Relaxed structures from a DFT study of these cases:
- (cyclopentadienyl)tris(dimethylamido)hafnium adsorbed on a full inhibitor layer of methanesulfonic acid (bound by MeSO3H → CH3SO3* + ½ H2; 5.7 per nm²) on bare Ru(0001)
- the reaction HfCp(NMe2)3 → C11H22HfN3* + H* (by C-H scission; HfCp(NMe2)3 = (cyclopentadienyl)tris(dimethylamido)hafnium) at a full inhibitor layer of methanesulfonic acid (bound by MeSO3H → CH3SO3* + ½ H2; 5.7 per nm²) on bare Ru(0001)
- the reaction HfCp(NMe2)3 → Hf(C5H5)(NMe2)2* + NMe2* (HfCp(NMe2)3 = (cyclopentadienyl)tris(dimethylamido)hafnium) at a full inhibitor layer of methanesulfonic acid (bound by MeSO3H → CH3SO3* + ½ H2; 5.7 per nm²) on bare Ru(0001)
- the reaction [CH3O3S]* + HfCp(NMe2)3 → NMe2* + [CH3O3S]Hf(C5H5)(NMe2)2* (HfCp(NMe2)3 = (cyclopentadienyl)tris(dimethylamido)hafnium) at a full inhibitor layer of methanesulfonic acid (bound by MeSO3H → CH3SO3* + ½ H2; 5.7 per nm²) on bare Ru(0001)
- (cyclopentadienyl)tris(dimethylamido)hafnium adsorbed on a full inhibitor layer of methanesulfonic acid (bound by MeSO3H → CH3SO3* + ½ H2; 5.7 per nm²), less one molecule per cell, on bare Ru(0001)
- the reaction HfCp(NMe2)3 → C11H22HfN3* + H* (by C-H scission; HfCp(NMe2)3 = (cyclopentadienyl)tris(dimethylamido)hafnium) at a full inhibitor layer of methanesulfonic acid (bound by MeSO3H → CH3SO3* + ½ H2; 5.7 per nm²), less one molecule per cell, on bare Ru(0001)
- the reaction [CH3O3S]* + HfCp(NMe2)3 → NMe2* + [CH3O3S]Hf(C5H5)(NMe2)2* (HfCp(NMe2)3 = (cyclopentadienyl)tris(dimethylamido)hafnium) at a full inhibitor layer of methanesulfonic acid (bound by MeSO3H → CH3SO3* + ½ H2; 5.7 per nm²), less one molecule per cell, on bare Ru(0001)
- the reaction HfCp(NMe2)3 → Hf(C5H5)(NMe2)2* + NMe2* (HfCp(NMe2)3 = (cyclopentadienyl)tris(dimethylamido)hafnium) at a full inhibitor layer of methanesulfonic acid (bound by MeSO3H → CH3SO3* + ½ H2; 5.7 per nm²), less one molecule per cell, on bare Ru(0001)

They can include metastable forms and reference structures, such as a clean host or a free molecule. Learned potentials proposed many of the starting structures, and made any amorphous part.

A slab (C8H24O24Ru100S8), relaxed in r2SCAN+rVV10 with the first 50 atoms held:
164
Lattice="13.485 0 0 -6.7425 11.6784 0 0 0 25" pbc="T T F"
Ru 0 1.557 6
Ru 2.697 1.557 6
Ru 5.394 1.557 6
Ru 8.091 1.557 6
Ru 10.788 1.557 6
Ru -1.349 3.893 6
Ru 1.348 3.893 6
Ru 4.045 3.893 6
Ru 6.742 3.893 6
Ru 9.439 3.893 6
Ru -2.697 6.229 6
Ru 0 6.229 6
Ru 2.697 6.229 6
Ru 5.394 6.229 6
Ru 8.091 6.229 6
Ru -4.046 8.564 6
Ru -1.349 8.564 6
Ru 1.348 8.564 6
Ru 4.045 8.564 6
Ru 6.742 8.564 6
Ru -5.394 10.9 6
Ru -2.697 10.9 6
Ru 0 10.9 6
Ru 2.697 10.9 6
Ru 5.394 10.9 6
Ru 1.348 0.779 8.126
Ru 4.045 0.779 8.126
Ru 6.742 0.779 8.126
Ru 9.439 0.779 8.126
Ru 12.136 0.779 8.126
Ru 0 3.114 8.126
Ru 2.697 3.114 8.126
Ru 5.394 3.114 8.126
Ru 8.091 3.114 8.126
Ru 10.788 3.114 8.126
Ru -1.349 5.45 8.126
Ru 1.348 5.45 8.126
Ru 4.045 5.45 8.126
Ru 6.742 5.45 8.126
Ru 9.439 5.45 8.126
Ru -2.697 7.786 8.126
Ru 0 7.786 8.126
Ru 2.697 7.786 8.126
Ru 5.394 7.786 8.126
Ru 8.091 7.786 8.126
Ru -4.046 10.121 8.126
Ru -1.349 10.121 8.126
Ru 1.348 10.121 8.126
Ru 4.045 10.121 8.126
Ru 6.742 10.121 8.126
Ru 1.351 3.889 10.249
Ru 6.742 3.892 10.249
Ru 0.008 1.554 10.269
Ru 2.702 1.552 10.257
Ru 5.398 1.557 10.253
Ru 8.093 1.556 10.252
Ru 10.786 1.554 10.262
Ru -1.346 3.896 10.263
Ru 4.047 3.888 10.253
Ru 9.434 3.889 10.252
Ru -2.693 6.229 10.258
Ru -0.001 6.226 10.264
Ru 2.7 6.225 10.267
Ru 5.392 6.229 10.259
Ru 8.09 6.227 10.251
Ru -4.042 8.563 10.261
Ru -1.351 8.571 10.253
Ru 1.348 8.567 10.268
Ru 4.045 8.563 10.264
Ru 6.739 8.564 10.264
Ru -5.392 10.912 10.267
Ru -2.691 10.906 10.257
Ru -0.006 10.9 10.254
Ru 2.692 10.899 10.261
Ru 5.392 10.9 10.259
Ru 1.389 0.803 12.321
Ru 4.08 0.789 12.329
Ru 6.73 0.78 12.268
Ru 9.424 0.783 12.297
Ru 12.149 0.774 12.294
Ru 0.011 3.118 12.299
Ru 2.717 3.119 12.264
Ru 5.399 3.097 12.265
Ru 8.066 3.098 12.289
Ru 10.774 3.108 12.283
Ru -1.347 5.446 12.304
Ru 1.357 5.429 12.295
Ru 4.049 5.42 12.31
Ru 6.748 5.438 12.282
Ru 9.428 5.44 12.275
Ru -2.687 7.799 12.298
Ru -0.009 7.803 12.296
Ru 2.698 7.782 12.296
Ru 5.386 7.789 12.301
Ru 8.091 7.783 12.286
Ru -4.026 10.119 12.288
Ru -1.342 10.135 12.275
Ru 1.317 10.13 12.31
Ru 4.045 10.116 12.294
Ru 6.738 10.129 12.291
O 1.596 0.933 14.44
O 10.87 2.997 14.421
O 6.68 5.544 14.411
O 9.515 5.518 14.389
O -4.144 10.018 14.428
O 6.878 10.088 14.433
O 3.887 10.175 14.437
O 9.43 0.641 14.455
O 4.049 0.788 14.466
O 12.181 0.918 14.454
H 8.317 2.94 14.541
O -0.161 3.083 14.469
O 4.245 5.426 14.502
O -1.519 5.5 14.494
O 1.329 5.564 14.451
O -2.702 7.631 14.465
O 5.35 7.612 14.477
O 0.121 7.715 14.462
O 2.568 7.68 14.482
O 8.063 7.941 14.455
O 1.422 10.243 14.502
H 3.02 3.418 14.584
H 6.539 3.323 14.727
S 12.114 2.334 14.866
S -2.758 6.21 14.867
S 5.447 6.199 14.891
S 1.331 6.98 14.868
S -5.394 9.361 14.859
S 2.686 10.907 14.888
H 7.127 1.642 14.985
C 7.368 2.703 15.062
S 2.831 1.146 15.25
C 2.954 2.879 15.539
H 3.866 3.046 16.116
H 2.061 3.205 16.069
O 2.76 0.505 16.532
C 12.036 2.351 16.619
C -2.883 6.181 16.613
C 5.549 6.154 16.636
C 1.296 6.933 16.625
C -5.398 9.407 16.608
C 2.758 10.918 16.636
S 7.62 3.084 16.822
H 11.022 2.062 16.907
H -1.245 3.37 16.941
O 8.221 4.411 16.881
H -2.954 5.141 16.925
H 0.439 6.327 16.913
H 6.517 6.57 16.908
H -3.825 6.659 16.87
H 7.163 8.945 16.949
H -5.326 10.455 16.896
H 3.746 11.284 16.908
H -0.691 1.667 16.998
H 5.526 5.106 16.952
H 2.218 6.47 16.969
H -2.03 6.713 17.03
H 4.725 6.74 17.039
H 1.191 7.95 16.994
H -4.521 8.869 16.959
H 2.627 9.892 16.974
H 1.994 11.603 17.008
O 8.506 2.028 17.308
O 6.259 3.034 17.35
